Relaxed structures: P-6m2 TaN(11-20) on P212121 ZnO2H2(001)

5 cells of TaN(11-20) on 3 of ZnO2H2(001), with [1-100] along [010]; the film is strained by −0.3% and −0.8% in the plane and +0.3% along its normal. The learned potential PET-MAD placed the film on the substrate, for up to three pairs of terminations. DFT then relaxed up to 6 Å on each side of the interface, with the rest of the substrate held and the rest of the film rigid, and the same atoms of each slab alone.

The interface (60 H, 40 N, 60 O, 40 Ta and 30 Zn atoms), relaxed in r2SCAN+rVV10:
230
Lattice="0 5.0583 0 -14.296 0 0 0 0 46.08" pbc="T T F"
O -10.182 2.112 7.094
O -5.417 2.112 7.094
O -0.651 2.112 7.094
H -14.039 2.001 7.416
H -9.274 2.001 7.416
H -4.508 2.001 7.416
H -10.668 3.343 7.776
H -5.903 3.343 7.776
H -1.137 3.343 7.776
Zn -11.169 0.792 7.9
Zn -6.404 0.792 7.9
Zn -1.639 0.792 7.9
O -11.047 4.066 8.414
O -6.281 4.066 8.414
O -1.516 4.066 8.414
O -12.685 1.563 8.822
O -7.92 1.563 8.822
O -3.155 1.563 8.822
H -13.114 0.875 9.382
H -8.348 0.875 9.382
H -3.583 0.875 9.382
H -9.708 4.262 9.412
H -4.942 4.262 9.412
H -0.177 4.262 9.412
Zn -12.271 3.237 9.705
Zn -7.505 3.237 9.705
Zn -2.74 3.237 9.705
O -13.756 4.454 10.069
O -8.991 4.454 10.069
O -4.226 4.454 10.069
O -11.376 3.112 11.442
O -6.611 3.112 11.442
O -1.846 3.112 11.442
Zn -9.874 4.324 11.805
Zn -5.109 4.324 11.805
Zn -0.344 4.324 11.805
H -10.743 1.645 12.03
H -5.978 1.645 12.03
H -1.213 1.645 12.03
H -12.092 3.228 12.12
H -7.327 3.228 12.12
H -2.562 3.228 12.12
O -10.393 0.943 12.633
O -5.628 0.943 12.633
O -0.863 0.943 12.633
O -13.433 3.472 13.103
O -8.668 3.472 13.103
O -3.903 3.472 13.103
H -11.734 0.699 13.616
H -6.969 0.699 13.616
H -2.203 0.699 13.616
H -13.081 4.183 13.701
H -8.315 4.183 13.701
H -3.55 4.183 13.701
Zn -13.952 1.797 13.932
Zn -9.187 1.797 13.932
Zn -4.421 1.797 13.932
O -12.457 0.576 14.289
O -7.691 0.576 14.289
O -2.926 0.576 14.289
O -10.074 1.953 15.667
O -5.309 1.953 15.667
O -0.543 1.953 15.667
Zn -11.569 0.732 16.024
Zn -6.804 0.732 16.024
Zn -2.039 0.732 16.024
H -14.117 1.83 16.34
H -9.351 1.83 16.34
H -4.586 1.83 16.34
H -10.698 3.404 16.255
H -5.933 3.404 16.255
H -1.167 3.404 16.255
O -11.051 4.115 16.853
O -6.285 4.115 16.853
O -1.52 4.115 16.853
O -12.776 1.586 17.323
O -8.011 1.586 17.323
O -3.245 1.586 17.323
H -9.71 4.359 17.836
H -4.945 4.359 17.836
H -0.179 4.359 17.836
H -13.128 0.875 17.921
H -8.363 0.875 17.921
H -3.598 0.875 17.921
Zn -12.257 3.261 18.152
Zn -7.492 3.261 18.152
Zn -2.727 3.261 18.152
O -13.752 4.482 18.509
O -8.987 4.482 18.509
O -4.222 4.482 18.509
O -11.37 3.106 19.887
O -6.605 3.106 19.887
O -1.839 3.106 19.887
Zn -9.875 4.326 20.244
Zn -5.109 4.326 20.244
Zn -0.344 4.326 20.244
H -10.746 1.654 20.476
H -5.981 1.654 20.476
H -1.215 1.654 20.476
H -12.092 3.228 20.56
H -7.327 3.228 20.56
H -2.562 3.228 20.56
O -10.393 0.943 21.073
O -5.628 0.943 21.073
O -0.863 0.943 21.073
O -13.433 3.472 21.543
O -8.668 3.472 21.543
O -3.903 3.472 21.543
H -2.206 0.717 22.032
H -11.72 0.713 22.095
H -6.942 0.681 22.091
H -13.079 4.171 22.147
H -8.316 4.168 22.15
H -3.55 4.182 22.139
Zn -13.938 1.786 22.371
Zn -9.158 1.772 22.369
Zn -4.413 1.801 22.354
O -2.933 0.59 22.694
O -12.44 0.598 22.764
O -7.655 0.565 22.77
O -0.518 1.791 24.122
O -10.012 1.856 24.124
O -5.263 1.936 24.105
Zn -2.059 0.653 24.427
Zn -11.563 0.735 24.513
Zn -6.74 0.707 24.486
H -1.178 3.178 24.601
H -10.596 3.303 24.6
H -5.595 3.345 24.61
H -14.123 1.582 24.807
H -9.323 1.697 24.813
H -4.567 1.706 24.774
O -1.75 3.888 24.999
O -11.02 4.035 25.117
O -5.737 4.207 25.114
O -3.369 1.109 25.824
O -12.917 1.153 25.877
O -7.989 1.248 25.866
H -1.746 3.776 26.022
H -5.369 4.036 26.035
H -3.783 0.26 26.056
H -10.715 3.913 26.104
H -13.138 0.275 26.235
H -8.306 0.413 26.247
O -4.618 3.753 27.424
Zn -3.153 1.992 27.542
Zn -13.13 2.353 27.487
Zn -7.567 2.365 27.498
O -1.833 3.651 27.475
O -10.358 3.789 27.482
Ta -11.774 4.344 28.826
Ta -8.963 4.34 28.831
Ta -6.073 4.322 28.812
Ta -0.37 4.307 28.813
Ta -3.232 4.351 28.824
N -13.223 0.791 28.874
N -7.524 0.794 28.876
N -4.628 0.878 28.929
N -1.817 0.863 28.912
N -10.368 0.849 29.007
Ta -11.793 1.735 30.246
Ta -8.946 1.735 30.25
Ta -6.077 1.747 30.227
Ta -0.366 1.741 30.226
Ta -3.223 1.746 30.28
N -13.234 3.436 30.262
N -10.371 3.434 30.278
N -7.506 3.438 30.266
N -4.655 3.447 30.262
N -1.789 3.441 30.266
N -13.229 0.916 31.745
N -7.508 0.917 31.746
Ta -11.801 4.281 31.743
Ta -8.938 4.282 31.745
Ta -6.083 4.282 31.734
Ta -3.221 4.287 31.75
Ta -0.359 4.279 31.732
N -10.37 0.927 31.761
N -4.657 0.923 31.757
N -1.786 0.919 31.754
Ta -11.8 1.754 33.207
Ta -8.938 1.755 33.208
Ta -6.081 1.755 33.203
Ta -3.221 1.756 33.209
Ta -0.36 1.753 33.202
N -13.228 3.44 33.216
N -10.369 3.439 33.221
N -7.509 3.441 33.217
N -4.653 3.441 33.22
N -1.788 3.44 33.219
N -13.229 0.905 34.684
N -10.37 0.905 34.684
N -7.511 0.905 34.684
N -4.652 0.905 34.684
N -1.792 0.905 34.684
Ta -11.797 4.287 34.689
Ta -8.938 4.287 34.689
Ta -6.079 4.287 34.689
Ta -3.22 4.287 34.689
Ta -0.361 4.287 34.689
Ta -11.796 1.76 36.145
Ta -8.937 1.76 36.145
Ta -6.078 1.76 36.145
Ta -3.219 1.76 36.145
Ta -0.36 1.76 36.145
N -13.229 3.447 36.128
N -10.37 3.447 36.128
N -7.511 3.447 36.128
N -4.652 3.447 36.128
N -1.792 3.447 36.128
N -13.227 0.919 37.638
N -10.368 0.919 37.638
N -7.509 0.919 37.638
N -4.65 0.919 37.638
N -1.79 0.919 37.638
Ta -11.794 4.278 37.66
Ta -8.935 4.278 37.66
Ta -6.076 4.278 37.66
Ta -3.216 4.278 37.66
Ta -0.357 4.278 37.66
N -13.224 3.36 38.948
N -10.365 3.36 38.948
N -7.505 3.36 38.948
N -4.646 3.36 38.948
N -1.787 3.36 38.948
Ta -11.795 1.879 38.998
Ta -8.935 1.879 38.998
Ta -6.076 1.879 38.998
Ta -3.217 1.879 38.998
Ta -0.358 1.879 38.998

The strained slab of P-6m2 TaN(11-20) alone (40 N and 40 Ta atoms), relaxed in r2SCAN+rVV10:
80
Lattice="0 5.0583 0 -14.296 0 0 0 0 24" pbc="T T F"
Ta -11.765 4.336 6.934
Ta -8.906 4.336 6.934
Ta -6.047 4.336 6.934
Ta -3.188 4.336 6.934
Ta -0.329 4.336 6.934
N -13.195 0.748 7.004
N -10.336 0.748 7.004
N -7.477 0.748 7.004
N -4.618 0.748 7.004
N -1.758 0.748 7.004
Ta -11.766 1.692 8.295
Ta -8.906 1.692 8.295
Ta -6.047 1.692 8.295
Ta -3.188 1.692 8.295
Ta -0.329 1.692 8.295
N -13.195 3.372 8.3
N -10.336 3.372 8.3
N -7.477 3.372 8.3
N -4.618 3.372 8.3
N -1.758 3.372 8.3
N -13.195 0.876 9.801
N -10.336 0.875 9.801
N -7.477 0.875 9.801
N -4.618 0.875 9.801
N -1.758 0.875 9.801
Ta -11.765 4.235 9.794
Ta -8.906 4.235 9.794
Ta -6.047 4.235 9.794
Ta -3.188 4.235 9.794
Ta -0.329 4.235 9.794
Ta -11.766 1.712 11.258
Ta -8.906 1.712 11.258
Ta -6.047 1.712 11.258
Ta -3.188 1.712 11.258
Ta -0.329 1.712 11.258
N -13.195 3.396 11.268
N -10.336 3.396 11.268
N -7.477 3.396 11.268
N -4.617 3.396 11.268
N -1.758 3.396 11.268
N -13.197 0.862 12.735
N -10.338 0.862 12.735
N -7.478 0.862 12.735
N -4.619 0.862 12.735
N -1.76 0.862 12.735
Ta -11.765 4.244 12.74
Ta -8.906 4.244 12.74
Ta -6.046 4.244 12.74
Ta -3.187 4.244 12.74
Ta -0.328 4.244 12.74
Ta -11.764 1.717 14.196
Ta -8.905 1.717 14.196
Ta -6.045 1.717 14.196
Ta -3.186 1.717 14.196
Ta -0.327 1.717 14.196
N -13.196 3.404 14.179
N -10.337 3.404 14.179
N -7.478 3.404 14.179
N -4.619 3.404 14.179
N -1.76 3.404 14.179
N -13.195 0.876 15.69
N -10.335 0.876 15.69
N -7.476 0.876 15.69
N -4.617 0.876 15.69
N -1.758 0.876 15.69
Ta -11.761 4.235 15.711
Ta -8.902 4.235 15.711
Ta -6.043 4.235 15.711
Ta -3.184 4.235 15.711
Ta -0.325 4.235 15.711
Ta -11.762 1.837 17.049
Ta -8.903 1.837 17.049
Ta -6.044 1.837 17.049
Ta -3.184 1.837 17.049
Ta -0.325 1.837 17.049
N -13.191 3.317 16.999
N -10.332 3.317 16.999
N -7.473 3.317 16.999
N -4.614 3.317 16.999
N -1.754 3.317 16.999
